Relaxed point defects in InSc3O10Ba6Se4Cu4 (Amm2)

Each is one defect in a periodic cell, named by the atoms that it adds and removes. Nearby atoms may have rearranged, and its site needn't be the most stable one. Unless it was free, the lattice is the bulk crystal's, which may come from another functional.

One In vacancy (Ba24Cu16In3O40Sc12Se16, charge -3), loosely relaxed in r2SCAN:
111
Lattice="11.845 0 0 0 11.8451 0 5.9225 -2.9613 13.954" pbc="T T T"
Ba 2.702 0.002 0.219
Ba 9.151 0.003 0.218
Ba 11.849 2.699 0.214
Ba 11.848 9.145 0.218
In 5.923 0.002 2.049
Sc 3.005 3.004 1.973
Sc 8.842 3.007 1.972
Sc 3.005 8.842 1.974
Sc 8.843 8.842 1.974
In 5.921 5.923 2.059
In 11.845 5.925 2.056
O 1.618 1.615 2.225
O 10.23 1.618 2.221
O 1.619 10.231 2.226
O 10.229 10.231 2.227
O 4.448 1.521 2.283
O 7.403 1.52 2.284
O 1.519 4.447 2.279
O 10.326 4.446 2.283
O 1.52 7.403 2.288
O 10.327 7.403 2.288
O 4.446 10.327 2.281
O 7.402 10.329 2.279
O 4.443 4.444 2.359
O 7.402 4.445 2.356
O 4.444 7.403 2.355
O 7.401 7.403 2.355
Ba 2.81 0.003 3.881
Ba 9.039 0 3.882
Ba 11.85 2.806 3.876
Ba 11.846 9.04 3.881
Ba 5.924 2.949 4.023
Ba 2.95 5.924 4.022
Ba 8.895 5.927 4.024
Ba 5.925 8.898 4.02
Se 5.923 -0.004 5.567
Se 2.952 2.961 5.588
Se 8.892 2.96 5.592
Se 5.921 5.93 5.614
Se 11.848 5.924 5.567
Se 2.964 8.886 5.597
Se 8.889 8.896 5.596
Se 11.848 -0.003 5.723
Cu 4.436 -1.455 6.993
Cu 7.415 -1.444 6.98
Cu 4.418 1.447 6.958
Cu 7.421 1.442 6.974
Cu 10.33 1.508 6.99
Cu 13.362 1.505 6.998
Cu 4.425 4.433 6.988
Cu 7.411 4.443 6.972
Cu 10.393 4.43 6.976
Cu 13.29 4.427 6.968
Cu 4.442 7.426 6.993
Cu 7.411 7.429 6.996
Cu 10.395 7.428 6.963
Cu 13.297 7.42 6.984
Cu 10.333 10.336 7.015
Cu 13.365 10.333 6.994
Se 5.924 2.956 8.348
Se 8.878 0.003 8.412
Se 14.819 0.001 8.407
Se 11.847 2.962 8.401
Se 8.894 5.927 8.358
Se 14.802 5.924 8.364
Se 5.928 8.892 8.391
Se 11.85 8.882 8.404
Ba 5.927 0.024 10.011
Ba 11.845 0.006 9.96
Ba 8.884 2.965 9.968
Ba 14.807 2.968 9.968
Ba 5.924 5.902 9.995
Ba 11.848 5.917 9.968
Ba 8.904 8.882 10.007
Ba 14.792 8.878 10.009
O 7.423 -1.465 11.642
O 10.386 -1.456 11.641
O 13.308 -1.456 11.641
O 16.274 -1.465 11.645
O 7.427 4.424 11.638
O 16.266 4.425 11.638
O 7.421 7.383 11.631
O 10.384 7.376 11.648
O 13.31 7.377 11.65
O 16.276 7.384 11.632
O 7.43 1.504 11.654
O 10.369 1.484 11.657
O 13.325 1.484 11.658
O 16.265 1.503 11.652
O 10.366 4.438 11.663
O 13.327 4.439 11.665
Sc 5.927 8.882 11.888
Sc 8.883 -0.004 11.96
Sc 14.811 -0.005 11.96
Sc 5.923 2.964 11.987
Sc 11.846 2.96 11.968
Sc 8.88 5.925 11.964
Sc 14.814 5.926 11.964
Sc 11.846 8.883 11.979
O 5.926 8.88 13.789
Ba 11.849 -0.06 13.911
O 8.942 0.053 13.932
O 14.752 0.054 13.931
O 5.922 2.973 13.921
Ba 8.829 2.96 13.917
O 11.845 2.96 13.919
Ba 14.862 2.961 13.916
O 8.934 5.868 13.934
O 14.761 5.868 13.934
Ba 11.847 5.981 13.916
O 11.844 8.888 13.914

One interstitial O atom (Ba24Cu16In4O41Sc12Se16, charge -2), relaxed in r2SCAN:
113
Lattice="11.845 0 0 0 11.8451 0 5.9225 -2.9613 13.954" pbc="T T T"
Ba 8.875 0.003 0.044
O 8.882 8.895 0.019
Ba 11.833 8.886 0
O 11.721 11.741 0.002
O 6.014 11.751 0.002
O 2.974 3.008 0.131
Sc 2.955 8.875 1.929
Sc 2.954 2.972 2.039
Sc 8.876 2.959 1.965
Sc 8.875 8.889 2.02
In 5.925 -0.006 2.087
In 11.829 -0.009 2.086
In 5.912 5.929 2.06
In 11.834 5.933 2.06
O 7.419 4.424 2.248
O 1.5 10.317 2.243
O 4.41 10.316 2.245
O 1.485 1.501 2.267
O 4.423 1.501 2.278
O 7.426 1.51 2.282
O 10.328 1.512 2.284
O 1.486 4.444 2.323
O 4.416 4.443 2.338
O 10.33 4.424 2.252
O 1.502 7.432 2.287
O 4.403 7.43 2.289
O 7.412 7.432 2.289
O 10.335 7.433 2.3
O 7.418 10.327 2.327
O 10.33 10.327 2.336
Ba 2.96 -0.02 3.958
Ba 5.911 2.978 3.982
Ba 11.836 2.98 3.983
Ba 2.951 5.941 4.009
Ba 8.874 5.92 3.977
Ba 5.882 8.866 3.994
Ba 11.863 8.864 3.998
Ba 8.877 0.008 4.073
Se 11.929 0.002 5.435
Se 8.869 3.059 5.446
Se 5.816 0 5.451
Se 8.863 8.793 5.462
Se 2.943 2.948 5.597
Se 5.909 5.918 5.632
Se 11.823 5.915 5.626
Se 2.944 8.891 5.636
Cu 7.19 1.683 6.883
Cu 10.553 1.697 6.858
Cu 7.201 10.183 6.879
Cu 10.518 10.154 6.888
Cu 4.462 -1.424 6.997
Cu 13.272 -1.39 6.981
Cu 4.458 1.421 6.982
Cu 13.279 1.407 6.996
Cu 7.463 4.425 6.983
Cu 10.276 4.392 7
Cu 4.36 4.465 6.991
Cu 13.396 4.513 6.979
Cu 13.362 7.337 7.003
Cu 4.398 7.381 6.988
Cu 7.452 7.422 7.001
Cu 10.279 7.429 6.984
Se 8.882 0.024 7.362
Se 14.799 0.001 8.405
Se 5.883 2.987 8.382
Se 11.879 2.986 8.375
Se 8.878 5.921 8.417
Se 14.811 5.929 8.444
Se 5.901 8.868 8.394
Se 11.863 8.865 8.373
Ba 6.139 -0.003 10.011
Ba 11.607 -0.006 10
Ba 8.876 2.725 9.988
Ba 14.798 2.939 9.991
Ba 5.936 5.922 9.986
Ba 11.822 5.923 9.979
Ba 14.796 8.904 9.986
Ba 8.878 9.1 10.012
O 8.853 -0.039 10.093
O 7.4 4.429 11.639
O 10.356 4.429 11.633
O 13.309 -1.477 11.658
O 16.287 -1.481 11.658
O 13.313 1.477 11.666
O 16.283 1.48 11.665
O 13.333 4.456 11.67
O 16.264 4.456 11.669
O 7.395 7.4 11.669
O 10.361 7.402 11.662
O 13.331 7.386 11.667
O 16.265 7.385 11.656
Sc 14.8 -0.005 11.926
O 7.35 1.526 11.949
O 10.402 1.524 11.918
Sc 8.881 5.913 11.904
O 7.352 -1.535 11.987
O 10.403 -1.531 11.962
Sc 8.875 -0.005 12.004
Sc 5.9 2.977 11.994
Sc 11.852 2.977 11.992
Sc 14.799 5.925 11.973
Sc 5.895 8.863 12.007
Sc 11.857 8.863 12.006
Ba 8.877 -2.923 13.923
Ba 5.951 -0.01 13.917
Ba 11.803 -0.008 13.915
O 14.8 -0.009 13.926
Ba 8.876 2.923 13.897
O 11.894 3.051 13.941
O 17.68 3.063 13.942
O 8.883 5.893 13.904
Ba 11.844 5.924 13.95
Ba 14.797 2.959 13.953

One interstitial O atom (Ba24Cu16In4O41Sc12Se16, charge -1, atomic moments summing to 0.8 μB), relaxed in r2SCAN:
113
Lattice="11.845 0 0 0 11.8451 0 5.9225 -2.9613 13.954" pbc="T T T"
Ba 8.875 0.003 0.012
O 8.878 8.892 0.014
O 2.96 2.979 0.07
Sc 2.953 8.879 1.943
Sc 2.953 2.966 2.004
Sc 8.875 2.96 1.967
Sc 8.875 8.886 2.009
In 5.921 -0.007 2.076
In 11.828 -0.006 2.074
In 5.913 5.928 2.059
In 11.833 5.929 2.058
O 1.487 1.501 2.272
O 4.418 1.501 2.276
O 7.427 1.504 2.29
O 10.323 1.505 2.29
O 1.49 4.434 2.296
O 4.412 4.434 2.304
O 7.419 4.421 2.265
O 10.328 4.422 2.269
O 1.5 7.43 2.287
O 4.403 7.429 2.288
O 7.416 7.43 2.295
O 10.334 7.432 2.298
O 1.496 10.325 2.263
O 4.407 10.324 2.266
O 7.423 10.333 2.321
O 10.326 10.334 2.323
Ba 2.95 -0.008 3.973
Ba 8.876 -0.002 4.033
Ba 5.902 2.977 3.981
Ba 11.846 2.977 3.98
Ba 2.95 5.931 4.004
Ba 8.872 5.924 3.988
Ba 5.892 8.865 3.992
Ba 11.854 8.869 3.996
Se 5.857 0.001 5.494
Se 11.885 0.001 5.498
Se 8.875 3.01 5.493
Se 8.867 8.832 5.497
Se 2.941 2.952 5.593
Se 5.912 5.918 5.627
Se 11.82 5.913 5.623
Se 2.941 8.892 5.636
Cu 7.221 1.646 6.879
Cu 10.515 1.653 6.871
Cu 7.219 10.202 6.853
Cu 10.502 10.184 6.898
Cu 4.446 -1.442 7.002
Cu 13.298 -1.398 6.997
Cu 4.445 1.449 6.974
Cu 13.307 1.436 7.005
Cu 7.457 4.434 6.981
Cu 10.29 4.405 7.01
Cu 4.371 4.455 6.991
Cu 13.378 4.497 6.979
Cu 13.347 7.347 7.005
Cu 4.405 7.389 6.989
Cu 7.441 7.416 6.996
Cu 10.292 7.422 6.984
Se 8.868 0.003 7.623
Se 14.81 0.007 8.412
Se 5.896 2.979 8.385
Se 11.864 2.976 8.385
Se 8.877 5.925 8.414
Se 14.808 5.926 8.428
Se 5.909 8.875 8.396
Se 11.858 8.869 8.384
Ba 6.07 -0.002 10.015
O 8.873 -0.022 9.966
Ba 11.683 -0.002 10.014
Ba 8.876 2.798 10.007
Ba 14.798 2.954 9.988
Ba 5.92 5.922 9.981
Ba 11.833 5.922 9.979
Ba 14.799 8.892 9.987
Ba 8.877 9.035 10.018
O 7.4 4.433 11.65
O 10.354 4.434 11.647
O 13.312 -1.477 11.664
O 16.285 -1.477 11.664
O 13.315 1.476 11.67
O 16.283 1.476 11.666
O 13.33 4.454 11.674
O 16.267 4.454 11.675
O 7.398 7.404 11.668
O 10.356 7.404 11.664
O 13.328 7.39 11.673
O 16.269 7.39 11.665
O 7.362 -1.518 11.91
O 10.392 -1.519 11.906
Sc 14.799 -0.004 11.942
O 7.36 1.513 11.892
O 10.393 1.514 11.884
Sc 8.877 5.916 11.926
Sc 8.876 -0.002 11.958
Sc 5.9 2.975 11.99
Sc 11.851 2.977 11.99
Sc 14.798 5.924 11.972
Sc 5.898 8.867 11.996
Sc 11.854 8.866 11.998
Ba 8.876 -2.93 13.918
Ba 5.944 -0.007 13.914
Ba 11.808 -0.006 13.914
O 14.8 -0.009 13.934
Ba 8.875 2.926 13.905
O 11.894 3.039 13.937
O 17.695 3.041 13.937
O 8.879 5.904 13.918
Ba 11.839 5.926 13.946
Ba 17.759 5.925 13.945
O 11.919 8.807 13.946
O 17.671 8.805 13.944
Ba 14.798 2.957 13.951

One interstitial Se atom (Ba24Cu16In4O40Sc12Se17, charge -2), loosely relaxed in r2SCAN:
113
Lattice="11.845 0 0 0 11.8451 0 5.9225 -2.9613 13.954" pbc="T T T"
Ba 2.997 0.009 0.004
Ba 8.853 0.007 0.009
Ba 5.928 2.92 0.012
Ba 5.927 8.929 0.022
O 4.36 1.57 1.94
Sc 2.947 2.987 1.939
Sc 8.91 2.987 1.943
Sc 2.945 8.853 1.949
In 5.925 -0.001 1.959
O 7.494 1.572 1.96
Sc 8.907 8.856 1.952
O 4.352 10.276 1.982
O 7.497 10.275 1.996
In 11.845 -0.006 2.053
In 5.928 5.935 2.06
In 11.851 5.921 2.08
O 1.487 1.518 2.274
O 10.364 1.519 2.284
O 1.496 4.427 2.345
O 4.409 4.444 2.279
O 7.449 4.446 2.28
O 10.361 4.428 2.347
O 4.41 7.414 2.32
O 7.447 7.413 2.323
O 10.359 7.412 2.349
O 1.484 10.317 2.281
O 10.363 10.318 2.291
O 1.496 7.409 2.355
Ba 2.935 -0.007 3.943
Ba 5.931 3.001 3.946
Ba 8.912 -0.005 3.951
Ba 11.852 2.953 4.026
Ba 2.971 5.923 4.03
Ba 8.887 5.924 4.03
Ba 5.929 8.872 3.974
Ba 11.85 8.885 4.025
Se 5.913 0.026 4.417
Se 11.851 0.003 5.644
Se 2.974 2.952 5.577
Se 8.899 2.97 5.59
Se 5.923 5.929 5.65
Se 11.863 5.917 5.596
Se 2.944 8.874 5.606
Se 8.923 8.865 5.606
Cu 7.376 4.395 7.042
Cu 13.36 4.439 6.986
Cu 10.369 4.469 7
Cu 10.425 7.387 7.022
Cu 13.299 7.405 7.024
Cu 10.318 -1.426 7.064
Cu 13.371 -1.432 7.057
Cu 10.314 1.437 7.051
Cu 13.387 1.451 7.061
Cu 4.242 1.67 7.144
Cu 7.63 1.682 7.143
Cu 4.464 4.382 7.057
Cu 4.493 7.48 7.057
Cu 7.359 7.475 7.062
Cu 7.647 10.137 7.149
Se 5.946 -0.031 7.189
Cu 4.219 10.151 7.154
Se 11.855 2.973 8.361
Se 8.898 5.936 8.381
Se 14.807 5.931 8.377
Se 11.85 8.896 8.416
Se 9.028 0.001 8.611
Se 14.681 0 8.597
Se 5.928 3.086 8.568
Se 5.925 8.753 8.613
Ba 8.907 2.981 10.008
Ba 14.797 2.979 10.011
Ba 5.925 5.915 10.024
Ba 11.852 5.913 9.985
Ba 8.894 8.867 10.044
Ba 14.805 8.867 10.04
Ba 11.857 0.017 10.057
Ba 5.929 -0.002 10.153
O 7.429 1.518 11.716
O 10.372 1.507 11.743
O 13.334 1.506 11.745
O 16.276 1.517 11.717
O 7.415 4.441 11.695
O 10.371 4.446 11.674
O 13.331 4.445 11.67
O 16.285 4.441 11.703
O 7.412 7.382 11.743
O 10.363 7.38 11.691
O 13.336 7.379 11.686
O 16.283 7.382 11.737
O 7.427 -1.498 11.759
O 10.366 -1.477 11.754
O 13.339 -1.477 11.751
O 16.272 -1.497 11.756
Sc 11.852 8.873 11.935
Sc 8.894 0.018 11.96
Sc 14.811 0.017 11.964
Sc 5.929 2.98 11.971
Sc 11.852 2.978 11.998
Sc 8.881 5.904 11.973
Sc 14.815 5.905 11.975
Sc 5.923 8.86 11.985
O 11.859 8.839 13.843
Ba 5.931 -0.014 13.946
O 8.782 0.119 13.924
O 14.919 0.113 13.928
Ba 8.883 2.95 13.923
O 5.931 2.981 13.936
O 11.854 3.019 13.938
Ba 14.82 2.952 13.927
O 8.807 5.793 13.932
O 14.888 5.804 13.934
Ba 5.927 5.927 13.939
O 5.919 8.864 13.932

One interstitial Se atom (Ba24Cu16In4O40Sc12Se17, charge -1, atomic moments summing to 0.8 μB), loosely relaxed in r2SCAN:
113
Lattice="11.845 0 0 0 11.8451 0 5.9225 -2.9613 13.954" pbc="T T T"
Ba 5.926 8.921 0
Sc 2.95 2.983 1.941
Sc 8.908 2.98 1.944
In 5.927 0.001 1.957
In 11.845 -0.005 2.04
O 4.383 1.551 2.003
O 7.472 1.551 2.015
Sc 2.953 8.861 1.955
Sc 8.903 8.863 1.957
O 4.376 10.302 2.041
In 5.929 5.937 2.058
In 11.85 5.921 2.074
O 7.476 10.301 2.052
O 1.492 1.515 2.271
O 10.358 1.514 2.286
O 1.501 4.424 2.337
O 4.411 4.44 2.274
O 7.448 4.442 2.273
O 10.357 4.422 2.339
O 1.503 7.415 2.343
O 4.415 7.422 2.322
O 7.444 7.421 2.323
O 10.354 7.416 2.338
O 1.49 10.322 2.276
O 10.358 10.325 2.288
Ba 2.914 -0.003 3.95
Ba 8.923 -0.003 3.961
Ba 5.934 3.026 3.95
Ba 11.854 2.951 4.025
Ba 2.971 5.922 4.031
Ba 8.887 5.924 4.029
Ba 5.931 8.866 3.982
Ba 11.849 8.884 4.023
Se 5.921 0.046 4.448
Se 2.982 2.946 5.584
Se 8.888 2.965 5.59
Se 11.864 5.917 5.594
Se 2.951 8.88 5.603
Se 8.914 8.868 5.613
Se 11.849 0.003 5.654
Se 5.921 5.931 5.655
Se 5.955 -0.043 6.961
Cu 10.317 1.442 7.045
Cu 7.379 4.409 7.037
Cu 13.354 4.434 6.983
Cu 10.366 4.471 6.995
Cu 10.423 7.385 7.013
Cu 13.297 7.407 7.018
Cu 10.327 -1.435 7.065
Cu 13.365 -1.439 7.052
Cu 13.381 1.448 7.061
Cu 4.463 4.394 7.056
Cu 4.484 7.463 7.055
Cu 7.357 7.456 7.061
Cu 4.224 1.71 7.229
Cu 7.648 1.721 7.225
Cu 4.196 10.125 7.227
Cu 7.671 10.111 7.228
Se 11.85 2.972 8.363
Se 8.893 5.934 8.38
Se 14.806 5.927 8.377
Se 11.852 8.895 8.418
Se 8.992 0.005 8.591
Se 14.721 -0.002 8.582
Se 5.933 3.066 8.565
Se 5.925 8.782 8.597
Ba 11.853 0.017 10.048
Ba 8.911 2.984 10.021
Ba 14.791 2.98 10.022
Ba 5.924 5.915 10.023
Ba 11.85 5.911 9.981
Ba 8.898 8.86 10.049
Ba 14.8 8.859 10.043
Ba 5.927 0.001 10.082
O 7.414 -1.486 11.727
O 10.364 -1.48 11.743
O 13.34 -1.479 11.739
O 16.284 -1.487 11.722
O 7.417 1.499 11.696
O 10.37 1.502 11.74
O 13.335 1.5 11.742
O 16.287 1.499 11.696
O 7.415 4.44 11.702
O 10.372 4.446 11.682
O 13.33 4.445 11.678
O 16.284 4.438 11.707
O 7.413 7.385 11.738
O 10.367 7.379 11.692
O 13.334 7.378 11.689
O 16.283 7.384 11.733
Sc 11.852 8.873 11.935
Sc 8.887 0.013 11.954
Sc 14.818 0.012 11.957
Sc 5.929 2.968 11.969
Sc 11.852 2.974 12.001
Sc 8.884 5.906 11.978
Sc 14.814 5.906 11.978
Sc 5.924 8.869 11.972
O 11.859 8.845 13.848
Ba 8.916 -2.953 13.949
Ba 14.784 -2.954 13.95
Ba 5.931 -0.014 13.932
Ba 11.85 -0.035 13.944
O 8.8 0.09 13.926
O 14.905 0.086 13.929
O 5.931 2.964 13.933
Ba 8.886 2.952 13.929
O 11.854 3.012 13.939
Ba 14.819 2.952 13.932
O 8.83 5.821 13.94
O 14.866 5.83 13.941
Ba 5.928 5.924 13.933
O 5.92 8.878 13.92

One interstitial Ba atom (Ba25Cu16In4O40Sc12Se16, charge +2), loosely relaxed in r2SCAN:
113
Lattice="11.845 0 0 0 11.8451 0 5.9225 -2.9613 13.954" pbc="T T T"
O 3.019 2.925 0.007
Ba 8.913 11.834 0.016
Sc 8.896 2.962 1.922
Sc 2.997 8.92 1.938
In 11.867 0.014 2.023
Sc 2.984 2.968 1.98
In 5.964 5.91 2.015
In 11.856 5.957 1.972
Sc 8.935 8.879 1.967
In 5.937 -0.017 2.07
O 1.516 4.457 2.14
O 7.439 1.506 2.246
O 10.34 1.51 2.204
O 10.328 4.455 2.186
O 4.462 7.436 2.17
O 7.484 7.396 2.236
O 1.518 7.471 2.174
O 7.462 10.321 2.21
O 1.518 1.525 2.266
O 4.438 1.508 2.326
O 4.456 4.419 2.264
O 7.444 4.397 2.285
O 10.381 7.439 2.3
O 4.444 10.333 2.295
O 1.539 10.364 2.277
O 10.37 10.353 2.263
Ba 11.786 3.044 3.817
Ba 2.963 6.017 3.809
Ba 2.964 -0.028 3.923
Ba 8.871 -0.009 3.947
Ba 5.995 2.979 3.923
Ba 6.003 8.798 3.924
Ba 8.909 5.937 3.967
Ba 11.871 8.889 3.965
Se 2.813 3.248 5.225
Se 11.735 0.078 5.3
Se 6.029 -0.261 5.42
Se 3.067 8.781 5.443
Se 8.978 2.996 5.518
Se 11.831 5.971 5.49
Se 6.001 5.861 5.622
Se 8.959 8.882 5.571
Cu 4.069 4.903 6.639
Cu 13.058 2.425 6.688
Cu 4.578 10.078 6.9
Cu 10.55 -1.376 6.994
Cu 10.543 1.474 6.984
Ba 4.461 1.596 6.984
Cu 7.578 4.446 6.995
Cu 10.391 4.536 6.974
Cu 13.297 4.816 6.988
Cu 13.283 7.313 6.991
Cu 4.56 7.42 6.967
Cu 7.492 7.429 6.994
Cu 10.373 7.378 6.967
Cu 7.479 10.257 6.983
Cu 12.992 0.101 7.151
Cu 13.768 9.702 7.222
Cu 7.862 1.827 7.258
Se 8.94 -0.022 8.324
Se 8.953 5.951 8.405
Se 5.985 8.859 8.428
Se 11.845 8.87 8.352
Se 11.794 3.037 8.467
Se 14.835 5.963 8.452
Se 14.719 -0.308 8.622
Se 6.261 3.098 8.679
Ba 6.031 -0.033 10.044
Ba 5.999 5.964 10.001
Ba 11.873 5.951 10.038
Ba 8.934 8.893 9.983
Ba 11.817 -0.029 10.102
Ba 9.007 2.985 10.111
Ba 14.82 2.991 10.055
Ba 14.853 8.78 10.133
O 13.372 1.472 11.642
O 16.327 1.463 11.603
O 16.326 4.444 11.626
O 7.45 -1.468 11.68
O 10.387 -1.493 11.71
O 13.354 -1.503 11.737
O 16.333 -1.485 11.679
O 7.462 1.47 11.735
O 13.39 4.426 11.669
O 7.463 7.426 11.675
O 10.404 7.419 11.657
O 16.346 7.375 11.745
O 10.414 1.471 11.752
O 7.47 4.468 11.753
O 10.44 4.468 11.751
O 13.359 7.368 11.763
Sc 14.841 -0.015 11.935
Sc 5.968 2.974 11.908
Sc 8.925 -0.006 12.002
Sc 11.909 2.957 11.988
Sc 14.865 5.894 11.994
Sc 8.934 5.954 11.971
Sc 5.973 8.883 11.973
Sc 11.872 8.871 12.007
O 5.981 -2.949 13.906
Ba 8.915 -2.945 13.928
Ba 5.956 0.022 13.906
Ba 11.871 -0.019 13.949
O 14.827 0.021 13.909
O 11.943 2.923 13.908
O 5.885 2.985 13.853
Ba 8.906 2.975 13.915
Ba 14.853 2.951 13.947
Ba 5.976 5.927 13.914
O 8.937 6.01 13.935
O 11.825 8.879 13.94
Ba 11.889 5.922 13.951
O 14.887 5.866 13.952

One interstitial Ba atom (Ba25Cu16In4O40Sc12Se16, charge +1, atomic moments summing to 0.6 μB), loosely relaxed in r2SCAN:
113
Lattice="11.845 0 0 0 11.8451 0 5.9225 -2.9613 13.954" pbc="T T T"
O 3.032 2.927 0.007
Ba 8.915 11.822 0.02
Sc 8.908 2.95 1.927
Sc 2.989 8.941 1.932
In 11.867 0.007 2.047
Sc 2.989 2.985 1.99
In 5.968 5.918 1.99
In 11.849 5.941 1.981
Sc 8.924 8.865 1.968
In 5.939 -0.011 2.073
O 1.515 4.46 2.14
O 1.503 7.483 2.142
O 4.462 7.455 2.131
O 10.349 1.498 2.236
O 4.459 4.446 2.217
O 10.346 4.422 2.221
O 7.471 7.396 2.247
O 7.458 10.318 2.205
O 10.365 10.338 2.249
O 1.518 1.531 2.282
O 4.44 1.518 2.32
O 7.451 1.499 2.253
O 7.452 4.396 2.255
O 10.369 7.422 2.292
O 1.538 10.372 2.313
O 4.431 10.353 2.297
Ba 2.962 6.069 3.789
Ba 5.992 2.995 3.907
Ba 11.809 2.998 3.903
Ba 5.973 8.807 3.921
Ba 2.948 0.004 3.962
Ba 8.894 -0.019 3.966
Ba 8.901 5.917 3.959
Ba 11.857 8.885 3.971
Se 2.902 3.352 5.142
Se 6.037 -0.264 5.411
Se 11.696 -0.079 5.499
Se 8.945 2.995 5.514
Se 11.794 5.992 5.493
Se 3.051 8.809 5.479
Se 8.892 8.83 5.513
Se 6.006 5.884 5.611
Cu 4.087 4.934 6.64
Cu 13.296 2.533 6.791
Cu 13.311 4.9 6.945
Cu 10.496 1.496 6.969
Ba 4.443 1.619 6.955
Cu 7.536 4.447 7.015
Cu 10.316 4.563 6.979
Cu 7.469 7.41 6.994
Cu 10.315 7.399 6.973
Cu 13.315 7.371 6.977
Cu 4.545 7.466 6.969
Cu 4.559 10.135 6.961
Cu 7.496 10.273 6.981
Cu 10.294 10.263 6.976
Cu 13.338 0.279 7.057
Cu 13.607 9.781 7.174
Cu 7.838 1.832 7.258
Se 8.921 -0.014 8.357
Se 11.757 3.087 8.4
Se 8.919 5.96 8.429
Se 6.007 8.844 8.424
Se 11.807 8.831 8.389
Se 14.847 5.961 8.458
Se 14.881 -0.41 8.647
Se 6.251 3.092 8.722
Ba 6.034 -0.048 10.044
Ba 11.86 -0.036 9.997
Ba 14.819 2.95 10.01
Ba 11.867 5.941 10.021
Ba 5.988 5.955 10.007
Ba 8.926 8.894 9.997
Ba 9.014 2.985 10.099
Ba 14.854 8.745 10.125
O 16.332 1.448 11.624
O 13.377 1.452 11.621
O 13.392 4.409 11.641
O 16.318 4.424 11.629
O 7.46 -1.48 11.713
O 10.409 -1.482 11.686
O 13.361 -1.514 11.718
O 16.342 -1.511 11.715
O 10.431 1.459 11.718
O 7.456 7.416 11.675
O 10.401 7.416 11.669
O 7.475 1.468 11.752
O 7.468 4.462 11.769
O 10.435 4.464 11.761
O 13.352 7.351 11.778
O 16.345 7.357 11.773
Sc 14.853 -0.038 11.925
Sc 5.968 2.96 11.908
Sc 8.942 -0.008 11.993
Sc 11.914 2.945 11.958
Sc 14.857 5.872 11.992
Sc 8.928 5.955 11.97
Sc 5.976 8.872 11.994
Sc 11.875 8.875 11.996
O 11.829 -2.951 13.937
Ba 8.919 -2.932 13.943
Ba 5.969 0.016 13.924
Ba 11.881 -0.017 13.919
O 14.835 0.001 13.909
O 11.965 2.926 13.881
Ba 14.859 2.93 13.924
Ba 8.903 2.974 13.905
O 17.72 2.969 13.858
Ba 5.967 5.911 13.922
Ba 11.882 5.923 13.936
O 8.924 6.038 13.933
O 5.997 8.88 13.928
O 14.866 5.837 13.952

One interstitial Cu atom (Ba24Cu17In4O40Sc12Se16, charge +1), relaxed in r2SCAN:
113
Lattice="11.845 0 0 0 11.8451 0 5.9225 -2.9613 13.954" pbc="T T T"
Ba 2.948 -0.002 0.032
Ba 8.856 -0.002 0.011
O 8.86 2.948 0.012
O 2.968 2.979 0.009
Ba 5.915 2.956 0.017
Ba 11.831 2.962 0.044
Ba 2.957 5.925 0.031
O 2.949 8.869 0.006
Ba 5.922 8.887 -0.001
O 8.9 8.9 0.001
Ba 11.84 8.882 0.017
Sc 2.966 2.968 1.987
Sc 8.873 2.957 1.997
Sc 2.963 8.884 1.983
Sc 8.885 8.897 1.986
In 5.904 0.004 2.077
In 11.811 0 2.057
In 5.922 5.924 2.052
In 11.847 5.928 2.069
O 1.478 1.515 2.24
O 1.48 10.336 2.25
O 4.392 1.511 2.271
O 7.415 1.512 2.3
O 10.326 1.508 2.306
O 1.51 4.426 2.284
O 4.413 4.425 2.292
O 7.427 4.425 2.28
O 10.349 4.413 2.265
O 1.512 7.425 2.293
O 4.415 7.424 2.28
O 7.43 7.429 2.258
O 10.351 7.441 2.274
O 4.392 10.34 2.262
O 7.418 10.34 2.28
O 10.324 10.348 2.322
Ba 2.855 0.002 3.975
Ba 8.873 0.006 4.029
Ba 5.911 2.997 4
Ba 11.88 2.965 3.993
Ba 2.956 5.928 4.013
Ba 8.903 5.933 3.957
Ba 5.913 8.855 3.983
Ba 11.877 8.885 3.999
Se 5.708 0 5.206
Se 8.995 3.071 5.451
Se 8.982 8.797 5.465
Se 11.8 0.008 5.637
Se 2.979 2.944 5.619
Se 5.903 5.935 5.564
Se 11.886 5.924 5.591
Se 2.977 8.914 5.625
Cu 4.542 -1.376 7
Cu 4.512 1.378 6.996
Cu 13.31 1.495 7.005
Cu 10.377 1.595 6.981
Cu 13.327 4.386 6.984
Cu 4.398 4.522 6.996
Cu 10.438 4.474 7.006
Cu 7.408 4.613 6.98
Cu 7.425 7.233 6.999
Cu 4.362 7.335 6.983
Cu 10.392 7.35 6.989
Cu 13.338 7.441 6.998
Cu 10.359 10.265 6.993
Cu 13.291 10.355 6.988
Cu 6.783 0.033 7.146
Cu 7.714 9.708 7.148
Cu 7.783 2.16 7.167
Se 8.83 0.005 8.293
Se 5.887 2.963 8.339
Se 14.799 -0.003 8.368
Se 11.831 2.957 8.422
Se 8.918 5.915 8.418
Se 14.769 5.91 8.411
Se 5.877 8.866 8.357
Se 11.82 8.877 8.4
Ba 11.836 -0.009 9.992
Ba 14.799 2.95 10
Ba 5.91 5.916 10.01
Ba 11.842 5.923 10.009
Ba 14.783 8.888 9.993
Ba 5.877 -0.006 10.113
Ba 8.889 2.978 10.069
Ba 8.884 8.863 10.066
O 7.392 -1.485 11.718
O 10.346 -1.475 11.688
O 13.309 -1.477 11.689
O 16.257 -1.49 11.71
O 7.396 1.477 11.705
O 10.351 1.466 11.679
O 13.315 1.468 11.683
O 16.265 1.481 11.726
O 7.394 4.443 11.696
O 10.357 4.444 11.712
O 13.326 4.437 11.705
O 16.28 4.439 11.692
O 7.39 7.394 11.707
O 10.352 7.395 11.717
O 13.319 7.403 11.709
O 16.274 7.398 11.666
Sc 8.873 -0.002 11.998
Sc 14.78 -0.007 11.991
Sc 5.912 2.965 11.998
Sc 11.841 2.952 11.977
Sc 8.873 5.917 11.99
Sc 14.802 5.922 11.976
Sc 5.898 8.87 11.992
Sc 11.834 8.884 11.986
O 11.835 -2.945 13.933
O 11.834 2.942 13.921
O 5.927 2.973 13.936
O 17.718 8.868 13.93
Ba 14.8 2.964 13.951
